Relaxed structures from a DFT study of Ta on C's site in SiC (P63mc)

They can include metastable forms and reference structures, such as a clean host or a free molecule. Learned potentials proposed many of the starting structures, and made any amorphous part.

A periodic cell (C47Si48Ta, charge -3), relaxed in r2SCAN:
96
Lattice="0 0 10.0772 9.2335 5.3309 0 0 10.6619 0" pbc="T T T"
Si 0.005 0.08 0.047
Si -0.001 5.333 0.013
Si 1.541 7.996 0.031
Si 4.612 8.003 0.021
Si 7.766 7.961 0.047
Si 3.079 10.66 0.013
Si 6.155 10.664 0.031
Si 7.698 13.32 0.02
Si 0.172 1.876 1.825
C 1.751 2.786 1.764
C 6.109 5.303 1.84
C 3.085 5.351 1.877
C 1.556 7.977 1.91
C 4.595 7.999 1.896
C 7.622 8.061 1.931
C 0.021 10.568 1.933
C 3.076 10.655 1.902
C 6.148 10.686 1.91
C 9.228 10.662 1.902
C 4.638 13.323 1.878
C 7.688 13.307 1.896
Si 4.599 4.432 2.496
Si 7.67 4.439 2.5
Si 1.556 4.458 2.515
Si 0.005 7.112 2.53
Si 3.085 7.102 2.528
Si 6.139 7.088 2.499
Si 4.624 9.776 2.531
Si 3.101 12.444 2.515
Si 6.154 12.447 2.528
Si 1.543 9.744 2.561
Si 7.671 9.792 2.562
Ta 8.381 6.619 3.847
C 3.043 1.77 4.399
C 1.517 4.417 4.399
C 4.617 4.442 4.397
C 0.017 7.117 4.424
C 3.115 7.074 4.426
C 6.151 7.115 4.417
C 4.634 9.786 4.425
C 6.144 12.488 4.426
C 7.7 15.097 4.417
C 1.638 9.66 4.454
C 7.646 9.917 4.454
Si 1.283 2.519 4.884
Si 4.579 2.673 5.019
Si 0.012 5.348 5.035
Si 3.066 5.296 5.019
Si 4.648 8.002 5.047
Si 3.098 10.664 5.034
Si 7.715 13.351 5.047
Si 6.162 5.334 5.059
Si 1.584 7.937 5.063
Si 6.127 10.731 5.063
Si 7.584 8.23 5.259
Si 0.147 10.452 5.256
C 1.487 2.636 6.875
C 4.607 2.662 6.906
C 0.001 5.335 6.924
C 3.07 5.324 6.906
C 6.155 5.331 6.927
C 4.609 8.001 6.941
C 3.082 10.661 6.924
C 7.695 13.319 6.941
C 1.543 7.972 6.953
C 6.137 10.678 6.953
C 7.644 8.059 7.083
C 0.03 10.588 7.081
Si 3.054 3.539 7.496
Si 0.006 3.565 7.577
Si 1.542 6.206 7.57
Si 4.609 6.22 7.551
Si 7.702 6.224 7.551
Si 0.008 8.834 7.642
Si 3.072 8.884 7.571
Si 6.115 8.917 7.643
Si 1.552 11.549 7.576
Si 7.692 11.546 7.57
Si 4.606 11.559 7.57
Si 6.153 14.208 7.551
C 0.025 3.593 9.442
C 3.118 3.576 9.376
C 4.612 6.234 9.44
C 7.664 6.202 9.439
C 1.586 11.552 9.443
C 6.166 14.204 9.44
C 1.543 6.22 9.463
C 0.004 8.871 9.511
C 3.073 8.888 9.464
C 6.145 8.896 9.512
C 7.695 11.544 9.463
C 4.619 11.553 9.463
Si 1.574 2.685 10.01
Si 4.619 2.672 10.066
Si 3.085 5.33 10.066
Si 6.138 5.321 10.053

A periodic cell (C47Si48Ta, charge -2, atomic moments summing to 0.4 μB), relaxed in r2SCAN:
96
Lattice="0 0 10.0772 9.2335 5.3309 0 0 10.6619 0" pbc="T T T"
Si 0.008 0.036 0.026
Si 0.003 5.332 0.013
Si 1.545 7.989 0.03
Si 4.608 8.007 0.016
Si 7.729 7.986 0.025
Si 3.08 10.663 0.013
Si 6.152 10.671 0.03
Si 7.699 13.315 0.015
Si 0.172 1.876 1.833
C 1.743 2.782 1.756
C 3.091 5.348 1.879
C 6.131 5.316 1.866
C 1.557 7.977 1.91
C 4.594 8.01 1.892
C 7.637 8.055 1.913
C 0.023 10.583 1.913
C 3.073 10.66 1.9
C 6.148 10.687 1.909
C 9.229 10.658 1.901
C 4.639 13.329 1.88
C 7.696 13.3 1.892
Si 4.606 4.436 2.509
Si 1.558 4.459 2.517
Si 0.01 7.104 2.531
Si 3.086 7.101 2.53
Si 6.12 7.109 2.5
Si 4.619 9.784 2.531
Si 3.102 12.447 2.517
Si 6.154 12.449 2.531
Si 7.679 15.073 2.5
Si 1.547 9.743 2.562
Si 7.672 9.796 2.562
Ta 8.386 6.621 3.845
C 3.038 1.769 4.399
C 1.512 4.412 4.399
C 4.614 4.441 4.404
C 0.014 7.115 4.424
C 3.112 7.071 4.425
C 6.15 7.112 4.416
C 4.63 9.784 4.424
C 6.14 12.486 4.425
C 7.697 15.097 4.416
C 1.63 9.662 4.453
C 7.643 9.909 4.453
Si 1.289 2.522 4.897
Si 4.577 2.671 5.022
Si 0.009 5.345 5.036
Si 3.063 5.294 5.022
Si 4.64 8 5.046
Si 3.095 10.663 5.036
Si 7.709 13.345 5.046
Si 6.156 5.331 5.064
Si 1.582 7.934 5.061
Si 6.123 10.73 5.061
Si 7.592 8.225 5.255
Si 0.146 10.459 5.254
C 1.488 2.636 6.881
C 4.607 2.663 6.908
C 0 5.334 6.926
C 3.071 5.324 6.908
C 6.157 5.332 6.934
C 1.543 7.971 6.95
C 4.609 8.001 6.94
C 3.08 10.661 6.926
C 7.695 13.319 6.94
C 6.136 10.678 6.95
C 7.642 8.057 7.08
C 0.027 10.587 7.078
Si 3.056 3.541 7.497
Si 0.005 3.566 7.577
Si 1.542 6.205 7.569
Si 4.61 6.219 7.555
Si 7.703 6.224 7.557
Si 0.009 8.83 7.635
Si 3.071 8.884 7.569
Si 6.112 8.919 7.636
Si 1.552 11.549 7.577
Si 7.691 11.544 7.569
Si 4.606 11.56 7.57
Si 6.152 14.209 7.555
C 0.02 3.584 9.448
C 3.122 3.579 9.375
C 4.62 6.234 9.448
C 1.575 11.553 9.449
C 6.17 14.21 9.448
C 1.546 6.217 9.463
C 7.681 6.212 9.455
C 0.008 8.859 9.503
C 3.072 8.89 9.462
C 6.137 8.905 9.504
C 7.696 11.542 9.462
C 4.618 11.558 9.463
Si 1.588 2.694 10.001
Si 4.621 2.675 10.068
Si 3.088 5.33 10.067
Si 6.15 5.327 10.066

A periodic cell (C47Si48Ta, atomic moments summing to 0.5 μB), relaxed in r2SCAN:
96
Lattice="0 0 10.0772 9.2335 5.3309 0 0 10.6619 0" pbc="T T T"
Si 0.012 5.335 0.005
Si 1.558 7.985 0.022
Si 4.613 8.01 0.012
Si 3.09 10.667 0.005
Si 6.157 10.68 0.023
Si 7.706 13.314 0.012
C 1.743 2.781 1.719
C 0.015 5.337 1.89
C 6.153 5.327 1.877
C 3.108 5.355 1.875
C 1.566 7.992 1.905
C 4.626 8.019 1.893
C 7.711 8.028 1.867
C 0.037 10.657 1.867
C 3.093 10.669 1.89
C 6.168 10.683 1.905
C 4.654 13.338 1.875
C 7.72 13.32 1.893
Si 0.231 1.908 2.031
Si 4.624 4.444 2.514
Si 1.573 4.477 2.504
Si 0.025 7.109 2.53
Si 3.102 7.111 2.532
Si 6.14 7.11 2.498
Si 1.571 9.765 2.543
Si 4.632 9.792 2.531
Si 7.705 9.802 2.543
Si 3.127 12.448 2.504
Si 6.172 12.455 2.532
Si 7.691 15.087 2.497
Ta 8.403 6.629 3.929
C 3.043 1.768 4.386
C 1.517 4.414 4.386
C 4.615 4.439 4.405
C 0.017 7.112 4.421
C 3.111 7.071 4.42
C 6.146 7.115 4.419
C 1.633 9.664 4.437
C 4.631 9.784 4.421
C 7.649 9.906 4.438
C 6.142 12.483 4.42
C 7.699 15.09 4.419
Si 1.325 2.541 4.915
Si 4.583 2.67 5.023
Si 0.014 5.342 5.036
Si 3.067 5.296 5.023
Si 3.097 10.665 5.036
Si 6.139 5.319 5.068
Si 1.584 7.93 5.055
Si 4.628 8.005 5.052
Si 6.123 10.731 5.055
Si 7.709 13.329 5.052
Si 7.539 8.264 5.284
Si 0.156 10.39 5.282
C 1.498 2.64 6.887
C 4.616 2.666 6.904
C 0.005 5.331 6.928
C 3.08 5.327 6.904
C 6.165 5.334 6.936
C 1.549 7.971 6.944
C 4.611 8.002 6.941
C 3.083 10.662 6.928
C 6.141 10.679 6.944
C 7.699 13.316 6.941
C 7.641 8.052 7.09
C 0.023 10.585 7.089
Si 3.071 3.547 7.49
Si 0.01 3.563 7.571
Si 1.55 6.202 7.563
Si 4.615 6.222 7.555
Si 7.706 6.223 7.565
Si 0.012 8.819 7.627
Si 3.073 8.884 7.566
Si 6.106 8.924 7.627
Si 7.694 11.542 7.566
Si 1.554 11.551 7.571
Si 4.61 11.564 7.563
Si 6.159 14.209 7.555
C 3.138 3.586 9.37
C 4.633 6.237 9.449
C 6.181 14.217 9.449
C 0.025 3.567 9.453
C 1.556 6.215 9.458
C 7.703 6.222 9.464
C 0.016 8.846 9.494
C 3.079 8.891 9.46
C 6.133 8.915 9.495
C 7.703 11.544 9.46
C 1.565 11.562 9.453
C 4.624 11.563 9.458
Si 1.624 2.712 9.964
Si 4.637 2.679 10.061
Si 3.102 5.338 10.061
Si 6.163 5.333 10.068
Si 7.692 8.013 10.054
Si 0.015 10.648 10.053

A periodic cell (C47Si48Ta, charge +2, atomic moments summing to 0.6 μB), relaxed in r2SCAN:
96
Lattice="0 0 10.0772 9.2335 5.3309 0 0 10.6619 0" pbc="T T T"
Si 0.016 5.339 0
Si 1.556 7.992 0.014
Si 3.094 10.668 0
Si 6.163 10.675 0.014
C 1.731 2.774 1.749
C 0.021 5.335 1.888
C 3.118 5.356 1.88
C 6.193 5.35 1.914
C 1.554 8 1.9
C 4.582 8.036 1.869
C 7.719 8.024 1.9
C 0.038 10.665 1.901
C 3.095 10.675 1.888
C 6.168 10.669 1.9
C 4.661 13.346 1.88
C 7.714 13.274 1.869
Si 0.255 1.922 2.136
Si 4.628 4.446 2.531
Si 1.578 4.491 2.498
Si 0.03 7.099 2.528
Si 3.078 7.114 2.527
Si 6.062 7.169 2.451
Si 1.583 9.764 2.545
Si 4.626 9.8 2.528
Si 7.711 9.813 2.545
Si 3.141 12.444 2.498
Si 6.163 12.433 2.527
Si 7.702 14.99 2.452
Ta 8.096 6.451 3.74
C 3.041 1.761 4.384
C 1.51 4.415 4.384
C 4.599 4.43 4.415
C 0.012 7.111 4.419
C 3.091 7.078 4.417
C 6.113 7.119 4.421
C 1.611 9.697 4.438
C 4.627 9.779 4.419
C 7.667 9.87 4.437
C 6.139 12.461 4.417
C 7.685 15.059 4.421
Si 1.432 2.602 4.949
Si 4.589 2.661 5.036
Si 0.008 5.347 5.047
Si 3.063 5.306 5.037
Si 3.098 10.657 5.047
Si 6.093 5.292 5.104
Si 1.567 7.946 5.061
Si 4.595 8.012 5.063
Si 6.129 10.707 5.061
Si 7.7 13.297 5.063
Si 7.595 8.211 5.227
Si 0.137 10.465 5.226
C 1.495 2.637 6.878
C 0.007 5.333 6.929
C 3.076 5.328 6.912
C 1.544 7.981 6.942
C 4.612 8 6.944
C 3.085 10.663 6.929
C 6.147 10.67 6.942
C 4.615 13.323 6.912
C 7.697 13.318 6.944
C 6.159 5.33 6.951
C 7.665 8.032 7.035
C 0.018 10.614 7.035
Si 3.079 3.552 7.501
Si 0.008 3.57 7.569
Si 1.547 6.211 7.567
Si 4.61 6.221 7.565
Si 7.7 6.22 7.566
Si 0.01 8.837 7.609
Si 3.072 8.887 7.566
Si 6.122 8.913 7.609
Si 1.558 11.545 7.569
Si 7.696 11.54 7.566
Si 4.616 11.557 7.567
Si 6.156 14.205 7.565
C 3.126 3.579 9.385
C 1.562 0.902 9.454
C 0.026 3.564 9.454
C 1.556 6.221 9.46
C 4.635 6.233 9.459
C 7.712 6.227 9.464
C 0.014 8.869 9.488
C 3.077 8.896 9.453
C 6.151 8.9 9.488
C 7.706 11.54 9.453
C 4.629 11.56 9.46
C 6.179 14.221 9.459
Si 1.614 2.706 9.971
Si 3.099 5.34 10.062
Si 6.174 5.339 10.065
Si 4.607 8.013 10.064
Si 7.704 8.01 10.052
Si 0.019 10.66 10.052
Si 4.637 13.337 10.062
Si 7.706 13.306 10.064

A periodic cell (C47Si48Ta, charge +3), relaxed in r2SCAN:
96
Lattice="0 0 10.0772 9.2335 5.3309 0 0 10.6619 0" pbc="T T T"
Si 6.156 5.309 0.003
Si 4.61 7.979 0.015
Si 3.081 10.641 0.002
Si 4.627 13.311 0.014
C 0.001 10.434 1.763
C 1.531 2.633 1.905
C 0.001 5.298 1.911
C 3.135 5.335 1.877
C 6.164 5.307 1.892
C 1.549 7.946 1.883
C 4.624 7.977 1.901
C 7.705 7.964 1.906
C 3.073 10.638 1.891
C 6.1 10.668 1.876
C 4.614 13.31 1.902
C 7.688 13.277 1.883
Si 0.002 1.46 2.183
Si 1.635 4.493 2.414
Si 7.597 9.824 2.412
Si 4.638 4.415 2.531
Si 0.001 7.102 2.531
Si 3.088 7.099 2.53
Si 6.132 7.066 2.544
Si 1.568 9.706 2.501
Si 4.595 9.745 2.53
Si 3.103 12.398 2.545
Si 6.146 12.432 2.53
Si 7.667 15.036 2.503
Ta 9.228 8.495 3.73
C 4.617 4.424 4.42
C 1.561 4.451 4.444
C 7.696 4.47 4.391
C -0.001 7.136 4.416
C 3.049 7.102 4.418
C 6.058 7.074 4.434
C 1.54 9.803 4.39
C 4.616 9.755 4.421
C 7.67 9.786 4.441
C 3.175 12.405 4.433
C 6.187 12.433 4.42
Si 0 0.049 4.99
Si 1.535 8.016 5.047
Si 7.698 13.346 5.047
Si 3.116 5.339 5.072
Si 6.141 5.309 5.056
Si 0.002 5.439 5.123
Si 4.563 7.991 5.065
Si 3.094 10.64 5.055
Si 6.117 10.671 5.073
Si 4.672 13.322 5.065
Si 1.795 2.639 5.222
Si 7.434 7.971 5.228
C 0.001 0.04 6.894
C 3.083 5.329 6.946
C 6.155 5.321 6.935
C 1.542 7.996 6.919
C 4.607 7.995 6.944
C 3.08 10.652 6.934
C 6.152 10.658 6.948
C 4.628 13.325 6.945
C 7.693 13.327 6.919
C 1.576 2.667 7.024
C 0.001 5.333 6.959
C 7.657 7.998 7.028
Si 0.001 8.875 7.516
Si 0.002 3.552 7.574
Si 3.119 3.565 7.609
Si 1.552 6.226 7.573
Si 4.626 6.221 7.571
Si 7.683 6.2 7.577
Si 3.074 8.879 7.573
Si 6.117 8.895 7.611
Si 1.554 11.531 7.575
Si 4.611 11.551 7.571
Si 7.685 11.556 7.573
Si 6.163 14.21 7.574
C 0.003 8.831 9.396
C 0.003 3.538 9.463
C 3.094 3.545 9.489
C 1.549 6.197 9.464
C 4.631 6.211 9.458
C 7.7 6.192 9.46
C 3.078 8.869 9.463
C 6.144 8.877 9.49
C 1.538 11.524 9.46
C 4.608 11.543 9.458
C 7.691 11.528 9.463
C 6.161 14.199 9.464
Si 1.543 2.648 10.048
Si 7.693 7.979 10.048
Si 0.002 10.577 9.978
Si 0.002 5.315 10.055
Si 3.102 5.327 10.062
Si 1.543 7.973 10.065
Si 6.135 10.659 10.062
Si 7.695 13.304 10.066

A periodic cell (C47Si48Ta, charge +3), relaxed in r2SCAN:
96
Lattice="0 0 10.0772 9.2335 5.3309 0 0 10.6619 0" pbc="T T T"
Si 0.006 5.333 0.007
Si 3.064 5.319 0.007
Si 4.598 7.994 -0.001
Si 6.147 10.659 0.009
Si 4.606 13.301 0.006
Ta 8.111 5.976 1.423
C 1.624 2.749 1.89
C 0.004 5.311 1.894
C 6.142 5.321 1.903
C 3.096 5.364 1.89
C 1.482 8.008 1.872
C 4.572 8.008 1.886
C 7.678 7.996 1.9
C 6.12 10.608 1.893
C 3.029 10.681 1.874
C 7.651 13.194 1.892
C 4.625 13.316 1.894
Si 1.57 4.496 2.539
Si 3.041 7.133 2.529
Si 1.428 9.823 2.471
Si 4.566 9.771 2.529
Si 3.098 12.444 2.534
Si 6.112 12.362 2.539
Si 9.225 12.397 2.533
Si 4.584 4.413 2.553
Si 6.038 7.161 2.611
Si 7.69 9.798 2.554
Si 0.231 2.01 2.77
Si 7.586 14.775 2.763
C 3.066 1.779 4.422
C 4.6 4.438 4.431
C 1.536 4.451 4.425
C 3.061 7.114 4.41
C 1.492 9.786 4.385
C 4.591 9.763 4.411
C 7.678 9.768 4.431
C 6.133 12.416 4.425
C 9.213 12.426 4.421
C 6.139 7.103 4.458
C 7.649 15.053 4.549
C 0.013 1.821 4.552
Si 1.52 7.995 5.019
Si 3.058 10.658 5.019
Si 1.579 2.704 5.105
Si 3.066 5.343 5.05
Si 6.115 5.319 5.089
Si 4.582 8.003 5.06
Si 7.672 8.018 5.088
Si 6.128 10.646 5.051
Si 9.227 10.656 5.054
Si 4.606 13.315 5.054
Si 7.669 13.255 5.101
Si 9.225 15.984 5.062
C 3.077 5.326 6.931
C 1.542 7.981 6.9
C 4.604 7.99 6.936
C 0.007 10.644 6.945
C 3.081 10.647 6.901
C 6.147 10.645 6.931
C 9.229 10.65 6.935
C 4.612 13.316 6.935
C 1.556 2.682 6.955
C 6.144 5.321 6.965
C 7.686 7.991 6.965
C 7.677 13.284 6.953
Si 7.697 6.205 7.524
Si 0 8.824 7.5
Si 3.065 8.879 7.547
Si 1.58 11.561 7.501
Si 0.01 3.556 7.557
Si 3.094 3.559 7.575
Si 1.538 6.207 7.551
Si 4.597 6.222 7.554
Si 6.132 8.882 7.554
Si 4.616 11.537 7.551
Si 7.687 11.514 7.575
Si 6.147 14.187 7.557
C 1.544 6.193 9.45
C 7.682 6.213 9.445
C 0.015 8.769 9.375
C 6.125 8.89 9.449
C 1.636 11.576 9.377
C 0.015 3.556 9.454
C 3.091 3.552 9.466
C 4.588 6.224 9.45
C 3.07 8.877 9.45
C 4.631 11.54 9.45
C 7.692 11.522 9.468
C 6.15 14.183 9.454
Si 0.249 10.503 9.773
Si 6.048 5.27 9.995
Si 7.68 8.101 9.995
Si 1.556 2.673 10.072
Si 1.554 7.947 10.067
Si 3.117 10.652 10.069
Si 7.684 13.29 10.073

A periodic cell (C47Si48Ta, charge +3, atomic moments summing to 1.3 μB), relaxed in r2SCAN:
96
Lattice="0 0 10.0772 9.2335 5.3309 0 0 10.6619 0" pbc="T T T"
Si 1.525 2.7 0.029
Si 3.059 5.34 0.021
Si 1.533 7.999 0.033
Si 4.598 7.993 0.02
Si 3.062 10.646 0.033
Si 6.128 10.653 0.022
Si 9.224 10.672 0.021
Si 4.591 13.31 0.02
Si 7.645 13.302 0.031
Ta 8.586 5.689 1.23
C 1.612 2.738 1.919
C 0.014 5.306 1.902
C 6.235 5.318 1.873
C 3.11 5.36 1.899
C 7.737 7.905 1.874
C 1.505 7.999 1.91
C 4.617 7.982 1.901
C 6.135 10.594 1.9
C 3.053 10.669 1.91
C 7.654 13.206 1.92
C 4.633 13.308 1.902
Si 4.627 4.418 2.526
Si 1.58 4.488 2.547
Si 3.075 7.123 2.541
Si 4.593 9.746 2.54
Si 1.47 9.804 2.549
Si 7.708 9.753 2.526
Si 3.099 12.444 2.546
Si 6.125 12.357 2.547
Si 9.226 12.396 2.545
Si 6.145 7.098 2.56
Si 0.163 1.964 2.738
Si 7.603 14.855 2.73
C 3.069 1.777 4.437
C 4.607 4.435 4.413
C 1.537 4.452 4.433
C 3.068 7.109 4.427
C 6.153 7.094 4.438
C 4.599 9.761 4.427
C 7.684 9.764 4.412
C 6.134 12.414 4.434
C 9.217 12.425 4.436
C 1.509 9.778 4.46
C 0.01 1.805 4.555
C 7.663 15.062 4.551
Si 1.526 7.981 5.038
Si 3.074 10.66 5.038
Si 1.574 2.702 5.089
Si 3.072 5.337 5.05
Si 6.11 5.319 5.064
Si 4.597 7.994 5.054
Si 7.668 8.021 5.064
Si 6.135 10.643 5.051
Si 9.224 10.652 5.055
Si 4.61 13.319 5.055
Si 7.669 13.26 5.087
Si 9.224 15.984 5.069
C 4.602 2.662 6.943
C 3.066 5.33 6.939
C 6.103 5.317 6.931
C 1.537 7.974 6.931
C 4.596 7.995 6.942
C 7.668 8.028 6.932
C 3.086 10.654 6.93
C 6.138 10.652 6.94
C 9.217 10.656 6.942
C 1.548 2.705 6.953
C 7.654 13.28 6.952
C 9.219 5.326 7.063
Si 1.655 0.971 7.512
Si 7.554 6.287 7.479
Si 9.207 14.058 7.513
Si 3.091 3.576 7.59
Si 1.53 6.198 7.576
Si 4.576 6.228 7.571
Si 3.065 8.88 7.576
Si 6.117 8.896 7.571
Si 9.226 8.898 7.57
Si 4.62 11.55 7.576
Si 7.671 11.509 7.59
Si 6.13 14.196 7.571
Si 0.018 10.639 9.002
C 7.617 6.249 9.35
C 1.526 0.916 9.464
C 3.068 3.561 9.479
C 1.522 6.229 9.47
C 4.59 6.225 9.462
C 3.056 8.886 9.471
C 6.128 8.886 9.463
C 9.229 8.897 9.46
C 4.591 11.542 9.47
C 7.674 11.536 9.48
C 6.131 14.195 9.459
C 9.192 14.196 9.467
Si 6.086 5.291 10.032
Si 7.683 8.055 10.032

A periodic cell (C47Si48Ta, charge +2, atomic moments summing to 0.7 μB), relaxed in r2SCAN:
96
Lattice="0 0 10.0772 9.2335 5.3309 0 0 10.6619 0" pbc="T T T"
Si 1.525 2.716 0.04
Si 4.6 2.674 0.025
Si 3.066 5.36 0.028
Si 1.54 8.018 0.038
Si 4.603 8.018 0.025
Si 3.072 10.671 0.039
Si 6.137 10.678 0.028
Si 9.23 10.693 0.026
Si 7.655 13.335 0.04
Ta 8.689 5.667 1.203
C 1.606 2.756 1.929
C 0.018 5.333 1.907
C 6.22 5.345 1.88
C 3.114 5.372 1.905
C 1.53 8.001 1.911
C 4.622 8.007 1.906
C 7.726 7.95 1.877
C 6.149 10.626 1.905
C 3.081 10.687 1.912
C 7.661 13.243 1.929
C 4.635 13.331 1.907
Si 3.098 1.798 2.543
Si 4.635 4.443 2.526
Si 1.581 4.505 2.546
Si 0.002 7.098 2.543
Si 3.081 7.137 2.537
Si 6.155 7.12 2.549
Si 1.451 9.836 2.489
Si 4.603 9.775 2.536
Si 7.713 9.774 2.525
Si 6.134 12.389 2.547
Si 0.129 1.97 2.741
Si 7.604 14.918 2.735
C 3.071 1.801 4.438
C 1.54 4.478 4.437
C 4.608 4.459 4.417
C 3.074 7.133 4.428
C 6.157 7.121 4.437
C 1.513 9.803 4.44
C 4.604 9.785 4.427
C 7.687 9.792 4.417
C 6.137 12.439 4.438
C 9.221 12.453 4.437
C 0.009 1.838 4.569
C 7.658 4.425 4.565
Si 1.532 8.014 5.029
Si 3.072 10.68 5.029
Si 1.572 2.726 5.089
Si 4.611 2.683 5.055
Si 6.113 5.346 5.066
Si 9.229 5.348 5.055
Si 3.075 5.362 5.052
Si 4.604 8.018 5.053
Si 7.672 8.047 5.068
Si 6.139 10.669 5.052
Si 9.228 10.68 5.055
Si 7.671 13.291 5.088
C 4.608 2.687 6.945
C 6.105 5.343 6.934
C 3.07 5.354 6.942
C 1.544 7.998 6.927
C 4.6 8.02 6.943
C 7.67 8.055 6.936
C 3.092 10.677 6.926
C 6.144 10.678 6.942
C 9.222 10.679 6.945
C 1.554 2.727 6.957
C 7.661 13.305 6.957
C 9.226 5.348 7.064
Si 1.661 0.991 7.516
Si 7.557 6.313 7.483
Si 9.218 14.082 7.518
Si 3.095 3.598 7.596
Si 6.136 3.562 7.578
Si 1.535 6.223 7.578
Si 4.581 6.253 7.578
Si 3.07 8.904 7.579
Si 6.122 8.921 7.579
Si 9.229 8.92 7.578
Si 7.677 11.536 7.596
Si 4.625 11.574 7.578
Si 0.003 0.013 9.004
C 7.615 6.279 9.346
C 1.539 0.935 9.459
C 3.072 3.58 9.486
C 6.139 3.565 9.466
C 1.529 6.248 9.47
C 4.594 6.247 9.467
C 3.062 8.909 9.473
C 6.133 8.913 9.467
C 9.228 8.916 9.467
C 4.601 11.567 9.47
C 7.682 11.564 9.485
C 9.207 14.217 9.46
Si 7.681 8.062 10.05
Si 6.103 5.329 10.05

A periodic cell (C47Si48Ta, charge +1), relaxed in r2SCAN:
96
Lattice="0 0 10.0772 9.2335 5.3309 0 0 10.6619 0" pbc="T T T"
Si 0.009 5.34 0.024
Si 3.1 5.323 0.027
Si 6.169 5.321 0.035
Si 1.581 7.988 0.047
Si 4.639 7.982 0.024
Si 7.718 8.021 0.047
Si 6.169 10.667 0.027
Si 4.632 13.325 0.023
Si 7.702 13.326 0.035
Ta 0.568 10.981 1.198
C 1.527 2.621 1.885
C 3.093 5.276 1.904
C 6.164 5.336 1.908
C 1.59 7.867 1.93
C 4.605 7.978 1.905
C 7.619 8.088 1.93
C 9.222 10.643 1.905
C 3.041 10.656 1.885
C 6.124 10.685 1.904
C 4.618 13.317 1.903
C 7.713 13.312 1.908
Si 1.531 4.419 2.518
Si 4.637 4.422 2.53
Si 3.11 7.03 2.544
Si 0.006 7.075 2.537
Si 6.14 7.112 2.537
Si 4.601 9.761 2.518
Si 7.652 9.823 2.544
Si 3.076 12.426 2.545
Si 6.157 12.45 2.529
Si 7.803 15.154 2.476
Si 9.105 7.268 2.694
Si 1.622 9.563 2.696
C 1.552 4.444 4.414
C 4.635 4.431 4.423
C 0.017 7.101 4.434
C 3.106 7.084 4.436
C 6.168 7.109 4.434
C 4.634 9.767 4.414
C 7.697 9.793 4.436
C 3.08 12.429 4.434
C 6.164 12.443 4.423
C 7.728 15.111 4.432
C 9.227 7.151 4.543
C 1.583 9.729 4.545
Si 3.101 5.316 5.049
Si 6.172 5.325 5.025
Si 0.017 10.66 5.037
Si 6.163 10.672 5.049
Si 4.633 13.325 5.048
Si 7.707 13.326 5.025
Si 1.561 2.693 5.056
Si 0.013 5.329 5.052
Si 1.571 7.943 5.08
Si 4.632 7.991 5.052
Si 7.674 8.034 5.079
Si 3.123 10.65 5.057
C 1.566 2.699 6.928
C 0.017 5.327 6.943
C 3.095 5.322 6.94
C 6.149 5.324 6.922
C 1.579 7.952 6.949
C 4.632 7.996 6.943
C 7.686 8.035 6.948
C 3.13 10.651 6.928
C 6.167 10.664 6.94
C 4.637 13.327 6.939
C 7.696 13.307 6.923
C 0.011 10.657 7.063
Si 7.59 6.297 7.518
Si 0.025 8.738 7.518
Si 1.672 11.615 7.489
Si 0.011 3.565 7.576
Si 3.115 3.563 7.578
Si 1.564 6.186 7.595
Si 4.617 6.219 7.577
Si 3.103 8.871 7.577
Si 6.149 8.905 7.595
Si 7.705 11.533 7.577
Si 4.653 11.559 7.578
Si 6.171 14.213 7.575
Si 9.226 15.977 9.061
C 1.634 11.594 9.338
C 7.682 6.257 9.441
C 0.036 8.838 9.441
C 0.009 3.568 9.464
C 3.104 3.557 9.465
C 1.561 6.211 9.483
C 4.638 6.212 9.468
C 3.104 8.868 9.465
C 6.169 8.892 9.483
C 4.642 11.554 9.465
C 7.709 11.554 9.468
C 6.18 14.218 9.469
Si 1.548 2.703 10.059
Si 3.125 10.634 10.059

A periodic cell (C47Si48Ta, charge -1), relaxed in r2SCAN:
96
Lattice="0 0 10.0772 9.2335 5.3309 0 0 10.6619 0" pbc="T T T"
Si 6.176 5.309 0.006
Si 6.154 10.653 0
Si 4.609 13.321 -0.001
C 1.576 2.637 1.803
C 0.009 5.401 1.833
Ta 8.651 6.111 1.797
C 7.564 8.091 1.839
C 4.605 2.678 1.887
C 3.085 5.345 1.879
C 6.185 5.344 1.893
C 1.506 8.035 1.868
C 4.579 7.987 1.881
C 6.119 10.645 1.881
C 3.082 10.655 1.863
C 7.64 13.214 1.883
Si 1.505 4.463 2.509
Si 4.621 4.451 2.521
Si 3.035 7.126 2.496
Si 6.113 7.128 2.538
Si 4.589 9.758 2.496
Si 7.712 9.84 2.531
Si 1.412 9.871 2.454
Si 3.06 12.42 2.483
Si 6.106 12.39 2.509
Si 9.227 12.452 2.491
Si 7.611 14.889 2.641
Si 0.007 2.755 2.881
C 1.555 4.446 4.419
C 4.602 4.431 4.416
C 3.063 7.099 4.392
C 6.131 7.085 4.43
C 9.184 7.087 4.449
C 4.603 9.748 4.391
C 1.525 9.756 4.394
C 7.662 9.78 4.436
C 3.061 12.42 4.389
C 6.123 12.408 4.405
C 9.217 12.429 4.397
C 7.624 15.016 4.509
Si 3.08 5.334 5.038
Si 1.53 7.991 5.005
Si 4.592 7.982 5.031
Si 3.063 10.631 4.996
Si 6.12 10.647 5.041
Si 9.229 10.655 5.029
Si 4.6 13.311 5.026
Si 9.202 15.941 4.991
Si 1.554 2.662 5.051
Si 6.132 5.302 5.07
Si 7.644 7.991 5.083
Si 7.66 13.262 5.067
C 1.542 2.662 6.91
C 0.003 5.321 6.915
C 3.09 5.323 6.923
C 1.548 7.972 6.888
C 4.611 7.978 6.918
C 0 10.637 6.897
C 3.098 10.637 6.874
C 6.144 10.645 6.923
C 4.615 13.315 6.916
C 7.68 13.28 6.933
C 6.161 5.323 6.957
C 7.683 7.985 6.952
Si 0.002 3.55 7.545
Si 1.549 6.207 7.544
Si 0.004 8.834 7.5
Si 3.075 8.871 7.537
Si 1.571 11.529 7.476
Si 4.615 11.537 7.548
Si 3.086 3.549 7.553
Si 4.62 6.209 7.573
Si 7.717 6.202 7.577
Si 6.136 8.878 7.559
Si 7.689 11.519 7.562
Si 6.158 14.196 7.562
C 1.627 11.536 9.314
C 3.08 3.543 9.434
C 0.008 3.558 9.428
C 1.563 6.203 9.43
C 0.019 8.789 9.361
C 3.083 8.873 9.434
C 6.137 8.886 9.434
C 4.633 11.549 9.44
C 7.692 11.529 9.443
C 4.633 6.208 9.46
C 7.719 6.212 9.486
C 6.165 14.2 9.456
Si 0.15 10.554 9.881
Si 1.529 2.615 10.034
Si 7.691 8.029 10.048
Si 0.013 5.341 10.056
Si 3.086 5.313 10.073
Si 1.548 7.971 10.063
Si 4.615 7.983 10.075
Si 3.101 10.656 10.057
Si 7.699 13.308 10.074
